Relaxed structures from a DFT study of the Σ3 (55-1)/(117)[1-10] asymmetric tilt grain boundary in rock-salt TiN

They can include metastable forms and reference structures, such as a clean host or a free molecule. Learned potentials proposed many of the starting structures, and made any amorphous part.

One form of the boundary (84 N and 84 Ti atoms), relaxed in r2SCAN:
168
Lattice="5.9852 0 -0.0006 1.4963 10.6857 -0.0001 -2.99 -1.2755 25.8694" pbc="T T T"
Ti 0.748 5.343 0
Ti 3.741 5.343 0
N 3.732 7.425 0.304
N 6.742 7.428 0.304
Ti 3.741 9.52 0.607
Ti 6.732 9.524 0.614
N 5.238 0.948 0.875
N 2.244 0.952 0.875
Ti 2.244 3.05 1.203
Ti 5.236 3.052 1.153
N 2.244 5.131 1.484
N 5.238 5.132 1.498
Ti 5.236 7.234 1.739
Ti 2.245 7.195 1.867
N 2.244 9.299 2.079
N 5.238 9.303 2.074
Ti 0.743 0.713 2.356
Ti 3.745 0.704 2.363
N 0.745 2.821 2.655
N 3.744 2.82 2.653
Ti 0.764 4.996 3.001
Ti 3.724 4.995 3.002
N 0.709 7.035 3.266
N 3.78 7.033 3.267
Ti 3.741 9.077 3.508
Ti 6.732 9.075 3.511
N 2.245 0.511 3.769
N 5.236 0.55 3.778
Ti 2.25 2.526 4.143
Ti 5.236 2.623 4.126
N 2.245 4.591 4.431
N 5.236 4.721 4.485
Ti 5.236 6.704 4.857
Ti 0.749 0.195 5.246
Ti 3.74 0.132 5.265
N 0.742 2.346 5.546
N 3.748 2.341 5.541
N 0.771 9.323 5.54
N 3.712 9.326 5.548
Ti 0.861 4.49 5.877
Ti 3.629 4.496 5.878
Ti 2.242 7.782 5.875
N 0.748 6.462 6.162
N 3.74 6.463 6.162
Ti 2.246 2.031 7.022
Ti 5.234 1.951 6.993
N 0.753 0.459 7.342
N 3.734 0.468 7.336
N 2.244 4.162 7.32
Ti 0.731 9.666 7.502
Ti 3.757 9.67 7.508
N 2.243 8.209 7.847
N 5.237 8.263 7.989
Ti 0.639 6.821 8.127
Ti 3.849 6.82 8.125
N 5.237 5.356 8.516
Ti 0.756 3.873 8.789
Ti 3.735 3.872 8.785
N 5.237 2.427 9.039
N 2.246 2.337 9.133
Ti 0.745 0.931 9.334
Ti 3.744 0.92 9.341
N 0.75 10.146 9.673
N 3.738 10.145 9.672
Ti 2.242 8.667 9.956
Ti 5.237 8.665 10.033
N 0.75 7.211 10.26
N 3.738 7.212 10.259
Ti 5.238 5.75 10.558
Ti 2.245 5.791 10.643
N 0.751 4.29 10.839
N 3.738 4.289 10.838
Ti -0.748 2.822 11.12
Ti 2.245 2.824 11.141
N 0.743 1.347 11.435
N 3.745 1.346 11.437
Ti -0.74 -0.118 11.774
Ti 2.238 -0.117 11.761
N 2.245 9.101 12.031
N 5.236 9.111 12.063
Ti 0.752 7.639 12.333
Ti 3.736 7.643 12.333
N 2.244 6.177 12.657
N 5.237 6.178 12.661
Ti 0.746 4.703 12.933
Ti 3.743 4.708 12.936
N -0.748 3.232 13.208
N 2.245 3.233 13.212
Ti 0.753 1.767 13.537
Ti 3.737 1.772 13.536
N -0.748 0.299 13.806
N 2.244 0.31 13.838
Ti 2.251 9.527 14.108
Ti 5.229 9.529 14.095
N 0.744 8.065 14.432
N 3.745 8.063 14.434
Ti 2.244 6.587 14.728
Ti 5.237 6.588 14.75
N 0.751 5.121 15.031
N 3.738 5.121 15.03
Ti 2.244 3.62 15.227
Ti -0.749 3.661 15.311
N 0.751 2.198 15.61
N 3.739 2.199 15.609
Ti -0.748 0.745 15.836
Ti 2.247 0.744 15.913
N 0.751 -0.735 16.197
N 3.739 -0.736 16.196
Ti 0.745 8.49 16.528
Ti 3.744 8.479 16.535
N 2.243 7.074 16.736
N -0.748 6.983 16.83
Ti 0.754 5.539 17.084
Ti 3.733 5.538 17.08
N -0.748 4.055 17.353
Ti 0.64 2.59 17.744
Ti 3.85 2.589 17.742
N -0.748 1.147 17.881
N 2.246 1.201 18.022
Ti 0.732 -0.26 18.361
Ti 3.758 -0.255 18.367
N 2.245 5.248 18.549
N 0.755 8.942 18.533
N 3.736 8.951 18.527
Ti 2.243 7.38 18.848
Ti -0.745 7.46 18.876
N 0.749 2.947 19.707
N 3.741 2.948 19.707
Ti 2.247 1.629 19.994
Ti 0.86 4.914 19.991
Ti 3.628 4.921 19.992
N 0.777 0.085 20.322
N 3.717 0.087 20.329
N 0.741 7.069 20.328
N 3.747 7.065 20.323
Ti 3.74 9.215 20.623
Ti 0.749 9.278 20.604
Ti -0.747 2.706 21.012
N -0.747 4.689 21.384
N 2.244 4.819 21.438
Ti -0.747 6.787 21.743
Ti 2.238 6.884 21.726
N -0.747 8.86 22.091
N 2.244 8.9 22.1
Ti -2.243 0.335 22.359
Ti 0.748 0.334 22.361
N 0.709 2.377 22.602
N 3.779 2.375 22.603
Ti 0.764 4.415 22.867
Ti 3.725 4.414 22.868
N 0.745 6.591 23.216
N 3.744 6.589 23.214
Ti 0.744 8.706 23.507
Ti 3.746 8.697 23.513
N -0.749 0.108 23.795
N 2.245 0.111 23.791
Ti 2.244 2.216 24.002
Ti -0.747 2.176 24.13
N -0.749 4.279 24.372
N 2.245 4.279 24.385
Ti -0.747 6.358 24.716
Ti 2.244 6.36 24.666
N -0.749 8.462 24.994
N 2.245 8.458 24.994
Ti -2.243 -0.114 25.255
Ti 0.748 -0.11 25.262
N -2.253 1.982 25.565
N 0.757 1.985 25.566

One form of the boundary (41 N and 41 Ti atoms), relaxed in r2SCAN:
82
Lattice="2.9926 0 0 -1.4963 10.6857 -0.001 0 -5.3245 25.312" pbc="T T T"
N 0.748 5.343 0
Ti 0.748 7.428 0.27
N 0.748 9.53 0.583
Ti 2.244 0.948 0.889
N 2.244 3.047 1.206
Ti -0.748 5.144 1.501
N -0.748 7.225 1.746
Ti -0.748 9.31 2.057
N 0.748 0.732 2.363
Ti 0.748 2.84 2.689
N 0.748 4.928 3.014
Ti 0.748 7.009 3.261
N 0.748 9.091 3.536
Ti 2.244 0.492 3.86
N 2.244 2.592 4.177
Ti -0.748 4.873 4.564
N -0.748 6.844 4.666
Ti -0.748 8.837 4.945
N 0.748 0.292 5.259
Ti 0.748 2.423 5.544
N 0.748 4.373 5.839
Ti 2.244 -0.075 6.711
N -0.748 9.069 7.036
Ti 0.748 7.613 7.419
N -0.748 6.233 7.691
Ti 0.748 4.72 7.8
N 2.244 3.342 8.245
Ti 0.748 1.892 8.53
N 2.244 0.383 8.757
Ti 0.748 -1.084 9.041
N 0.748 8.107 9.37
Ti -0.748 6.613 9.755
N 0.748 5.182 10.001
Ti -0.748 3.744 10.301
N 0.748 2.262 10.564
Ti 2.244 0.784 10.837
N 0.748 -0.68 11.139
Ti 2.244 -2.146 11.471
N -0.748 7.074 11.795
Ti 0.748 5.608 12.091
N -0.748 4.15 12.395
Ti 0.748 2.679 12.656
N 2.244 1.209 12.917
Ti 0.748 -0.249 13.221
N 2.244 -1.715 13.517
Ti -0.748 7.505 13.84
N 0.748 6.039 14.173
Ti -0.748 4.575 14.474
N 0.748 3.097 14.747
Ti 2.244 1.615 15.011
N 0.748 0.177 15.311
Ti 2.244 -1.255 15.556
N 0.748 -2.748 15.941
Ti 0.748 6.443 16.271
N -0.748 4.976 16.555
Ti 0.748 3.466 16.782
N -0.748 2.017 17.066
Ti 0.748 0.638 17.511
N 2.244 -0.874 17.62
Ti 0.748 -2.254 17.892
N 2.244 -3.71 18.275
Ti -0.748 5.434 18.601
N 0.748 0.986 19.473
Ti 0.748 2.935 19.767
N 0.748 5.067 20.053
Ti 2.244 -3.479 20.366
N 2.244 -1.485 20.646
Ti 2.244 0.486 20.747
N -0.748 2.767 21.135
Ti -0.748 4.867 21.452
N 0.748 -3.733 21.776
Ti 0.748 -1.651 22.05
N 0.748 0.431 22.297
Ti 0.748 2.519 22.622
N 0.748 4.627 22.949
Ti 2.244 -3.951 23.255
N 2.244 -1.866 23.565
Ti 2.244 0.215 23.81
N -0.748 2.312 24.106
Ti -0.748 4.411 24.423
N 0.748 -4.171 24.729
Ti 0.748 -2.069 25.041

One form of the boundary (43 N and 43 Ti atoms), relaxed in r2SCAN:
86
Lattice="2.9926 0 0 -1.4963 10.6857 0.0008 1.4963 -0.6025 26.5877" pbc="T T T"
N -0.748 5.343 0
Ti -0.748 7.43 0.257
N -0.748 9.529 0.59
Ti 0.748 0.948 0.895
N 0.748 3.044 1.201
Ti 0.748 5.144 1.503
N 0.748 7.225 1.756
Ti 0.748 9.306 2.074
N 2.244 0.727 2.37
Ti 2.244 2.835 2.659
N 2.244 4.93 2.987
Ti -0.748 7.014 3.294
N -0.748 9.091 3.554
Ti 0.748 0.495 3.848
N 0.748 2.603 4.15
Ti 0.748 4.819 4.494
N 0.748 6.829 4.651
Ti 0.748 8.838 4.98
N 2.244 0.294 5.274
Ti 2.244 2.356 5.66
N 2.244 4.422 5.923
Ti 0.748 -0.063 6.758
N 0.748 2.135 7.04
N 0.748 9.054 7.066
Ti 0.748 4.372 7.279
Ti 2.244 7.568 7.478
N 0.748 6.277 7.742
Ti 2.244 1.82 8.5
N 0.748 0.294 8.86
Ti 0.748 9.539 9.095
N 2.244 8.056 9.419
Ti 0.748 6.515 9.778
N 2.244 5.156 10.097
Ti 0.748 3.732 10.357
N 2.244 2.227 10.582
Ti 0.748 0.757 10.88
N 0.748 9.971 11.202
Ti 2.244 8.493 11.503
N 0.748 7.04 11.838
Ti 2.244 5.586 12.14
N 0.748 4.09 12.378
Ti 2.244 2.612 12.675
N 0.748 1.159 12.989
Ti 2.244 -0.3 13.294
N 2.244 8.926 13.599
Ti 0.748 7.473 13.913
N 2.244 5.995 14.21
Ti 0.748 4.5 14.448
N 2.244 3.045 14.75
Ti 0.748 1.593 15.085
N 2.244 0.114 15.386
Ti 2.244 9.328 15.708
N 0.748 7.859 16.006
Ti 2.244 6.354 16.23
N 0.748 4.93 16.491
Ti 2.244 3.57 16.809
N 0.748 2.029 17.169
Ti 2.244 0.546 17.493
N 2.244 9.791 17.728
Ti 0.748 8.266 18.088
N 2.244 3.808 18.846
Ti 0.748 2.517 19.109
Ti 2.244 5.713 19.309
N 2.244 1.031 19.521
N 2.244 7.95 19.548
Ti 2.244 10.149 19.83
N 0.748 5.663 20.665
Ti 0.748 7.73 20.927
N 0.748 9.791 21.313
Ti 2.244 1.247 21.608
N 2.244 3.257 21.937
Ti 2.244 5.266 22.094
N 2.244 7.482 22.438
Ti 2.244 9.591 22.739
N 3.741 0.994 23.033
Ti 3.741 3.071 23.293
N 0.748 5.155 23.601
Ti 0.748 7.25 23.929
N 0.748 9.358 24.218
Ti 2.244 0.779 24.514
N 2.244 2.86 24.831
Ti 2.244 4.941 25.085
N 2.244 7.041 25.387
Ti 2.244 9.138 25.693
N 3.741 0.556 25.998
Ti 3.741 2.655 26.331

One form of the boundary (43 N and 43 Ti atoms), relaxed in r2SCAN:
86
Lattice="2.9926 0 0 -1.4963 10.6857 0.0012 1.4963 -0.6699 26.4515" pbc="T T T"
N -0.748 5.343 0
Ti -0.748 7.429 0.256
N -0.748 9.529 0.584
Ti 0.748 0.949 0.9
N 0.748 3.046 1.208
Ti 0.748 5.141 1.502
N 0.748 7.22 1.749
Ti 0.748 9.301 2.065
N 2.244 0.732 2.365
Ti 2.244 2.852 2.681
N 2.244 4.922 3.011
Ti -0.748 7.001 3.271
N -0.748 9.086 3.53
Ti 0.748 0.502 3.837
N 0.748 2.598 4.154
Ti 0.748 4.832 4.566
N 0.748 6.831 4.655
Ti 0.748 8.833 4.942
N 2.244 0.282 5.256
Ti 2.244 2.361 5.692
N 2.244 4.383 5.844
Ti 0.748 -0.1 6.718
N 0.748 2.049 7.022
N 0.748 9.044 7.037
Ti 2.244 7.605 7.415
Ti 2.244 4.84 7.741
N 0.748 6.2 7.66
Ti 2.244 1.746 8.47
N 0.748 0.245 8.828
Ti 0.748 9.524 9.063
N 2.244 8.039 9.373
Ti 0.748 6.522 9.727
N 2.244 5.108 9.955
Ti 0.748 3.679 10.279
N 2.244 2.19 10.522
Ti 0.748 0.734 10.854
N 0.748 9.937 11.15
Ti 2.244 8.467 11.462
N 0.748 7.004 11.776
Ti 2.244 5.536 12.024
N 0.748 4.067 12.328
Ti 2.244 2.592 12.597
N 0.748 1.132 12.927
Ti 2.244 -0.333 13.226
N 2.244 8.887 13.525
Ti 0.748 7.427 13.854
N 2.244 5.951 14.124
Ti 0.748 4.482 14.428
N 2.244 3.014 14.675
Ti 0.748 1.552 14.989
N 2.244 0.082 15.302
Ti 2.244 9.285 15.598
N 0.748 7.828 15.93
Ti 2.244 6.34 16.173
N 0.748 4.911 16.496
Ti 2.244 3.496 16.724
N 0.748 1.98 17.078
Ti 2.244 0.494 17.389
N 2.244 9.774 17.624
Ti 0.748 8.273 17.981
Ti 0.748 5.179 18.711
N 2.244 3.819 18.791
Ti 0.748 2.414 19.037
N 2.244 0.975 19.414
N 2.244 7.97 19.43
Ti 2.244 10.119 19.734
N 0.748 5.636 20.608
Ti 0.748 7.658 20.76
N 0.748 9.737 21.196
Ti 2.244 1.186 21.509
N 2.244 3.188 21.797
Ti 2.244 5.186 21.885
N 2.244 7.421 22.297
Ti 2.244 9.517 22.615
N 3.741 0.933 22.922
Ti 3.741 3.018 23.181
N 0.748 5.097 23.441
Ti 0.748 7.167 23.771
N 0.748 9.287 24.086
Ti 2.244 0.718 24.387
N 2.244 2.799 24.702
Ti 2.244 4.878 24.95
N 2.244 6.973 25.244
Ti 2.244 9.07 25.551
N 3.741 0.489 25.868
Ti 3.741 2.59 26.195
